Relaxed crystal structures

BiScS3 (Pnma), relaxed in HSE06+D3:
{"group": "Pnma", "cell": {"a": 9.111, "b": 3.779, "c": 12.834}, "sites": [["Sc", "4c", 0.1615, 0.25, 0.0379], ["Bi", "4c", 0.4781, 0.75, 0.162], ["S", "4c", 1.0095, 0.75, 0.1137], ["S", "4c", 0.3384, 0.75, 0.9768], ["S", "4c", 0.295, 0.25, 0.2144]]}

BiScS3 (R-3), relaxed in HSE06+D3:
{"group": "R-3", "cell": {"a": 6.647, "c": 18.107}, "sites": [["Sc", "6c", 0, 0, 0.1547], ["Bi", "6c", 0, 0, 0.3566], ["S", "18f", 0.3133, 0.0227, 0.2452]]}

Y2Bi4S9 (C2/m), relaxed in HSE06+D3:
{"group": "C2/m", "cell": {"a": 6.867, "b": 11.964, "c": 9.28, "beta": 104.05}, "sites": [["Bi", "8j", 0.4015, 0.3335, 0.207], ["Y", "4i", 0.3941, 0, 0.1873], ["S", "4i", 0.7781, 0, 0.351], ["S", "8j", 0.7854, 0.336, 0.3512], ["S", "2a", 0, 0, 0], ["S", "4g", 0, 0.3455, 0]]}

Y2Bi4S9 (C2/m), relaxed in r2SCAN+rVV10:
{"group": "C2/m", "cell": {"a": 6.946, "b": 12.102, "c": 9.559, "beta": 103.78}, "sites": [["Bi", "8j", 0.4, 0.3337, 0.2038], ["Y", "4i", 0.3929, 0, 0.1838], ["S", "4i", 0.7751, 0, 0.3442], ["S", "8j", 0.7828, 0.3361, 0.3439], ["S", "2a", 0, 0, 0], ["S", "4g", 0, 0.346, 0]]}

BiBS3 (R-3), relaxed in HSE06+D3:
{"group": "R-3", "cell": {"a": 6.116, "c": 19.962}, "sites": [["Bi", "6c", 0, 0, 0.3605], ["B", "6c", 0, 0, 0.0812], ["S", "18f", 0.3139, 0.0419, 0.0888]]}

Sr5Bi2S8 (C2/m), relaxed in HSE06+D3:
{"group": "C2/m", "cell": {"a": 14.029, "b": 4.119, "c": 14.034, "beta": 99.35}, "sites": [["Sr", "2a", 0, 0, 0], ["Sr", "4i", 0.7469, 0, 0.1271], ["Sr", "4i", 0.4967, 0, 0.2669], ["Bi", "4i", 0.2506, 0, 0.3805], ["S", "4i", 0.3757, 0, 0.0666], ["S", "4i", 0.1213, 0, 0.1956], ["S", "4i", 0.8659, 0, 0.3173], ["S", "4i", 0.6414, 0, 0.441]]}

Sr4Bi2S7 (R-3m), relaxed in HSE06+D3:
{"group": "R-3m", "cell": {"a": 4.115, "c": 68.118}, "sites": [["Sr", "6c", 0, 0, 0.6923], ["Sr", "6c", 0, 0, 0.0768], ["Bi", "6c", 0, 0, 0.4621], ["S", "3a", 0, 0, 0], ["S", "6c", 0, 0, 0.3845], ["S", "6c", 0, 0, 0.7687], ["S", "6c", 0, 0, 0.1482]]}

BiScS3 (Pnma), relaxed in HSE06+D3:
{"group": "Pnma", "cell": {"a": 10.49, "b": 3.809, "c": 10.115}, "sites": [["Sc", "4c", -0.0077, 0.25, 0.1744], ["Bi", "4c", 0.3164, 0.25, 0.974], ["S", "4c", 0.0413, 0.25, 0.6448], ["S", "4c", 0.2312, 0.25, 0.2952], ["S", "4c", 0.3933, 0.25, 0.5572]]}

Bi4Hf3S12 (C2/m), relaxed in HSE06+D3:
{"group": "C2/m", "cell": {"a": 6.535, "b": 11.887, "c": 11.831, "beta": 101.18}, "sites": [["Hf", "2a", 0, 0, 0], ["Hf", "4i", 0.4236, 0, 0.2542], ["Bi", "8j", 0.4276, 0.3354, 0.2688], ["S", "4i", 0.7156, 0, 0.1245], ["S", "8j", 0.2216, 0.147, 0.1194], ["S", "4i", 0.1571, 0, 0.383], ["S", "8j", 0.6151, 0.1505, 0.3822]]}

Y4Bi2S9 (C2/m), relaxed in HSE06+D3:
{"group": "C2/m", "cell": {"a": 6.862, "b": 11.958, "c": 9.207, "beta": 104.06}, "sites": [["Y", "8j", 0.3961, 0.3339, 0.1934], ["Bi", "4i", 0.4018, 0, 0.2099], ["S", "4i", 0.7837, 0, 0.3434], ["S", "8j", 0.7789, 0.3327, 0.3437], ["S", "2a", 0, 0, 0], ["S", "4g", 0, 0.3182, 0]]}

RbBiS2 (R-3m), relaxed in HSE06+D3:
{"group": "R-3m", "cell": {"a": 4.072, "c": 22.717}, "sites": [["Rb", "3a", 0, 0, 0], ["Bi", "3b", 0, 0, 0.5], ["S", "6c", 0, 0, 0.2349]]}

Ca4Bi2S7 (R-3m), relaxed in HSE06+D3:
{"group": "R-3m", "cell": {"a": 3.97, "c": 66.148}, "sites": [["Ca", "6c", 0, 0, 0.6911], ["Ca", "6c", 0, 0, 0.0733], ["Bi", "6c", 0, 0, 0.4591], ["S", "3a", 0, 0, 0], ["S", "6c", 0, 0, 0.3822], ["S", "6c", 0, 0, 0.7641], ["S", "6c", 0, 0, 0.1471]]}
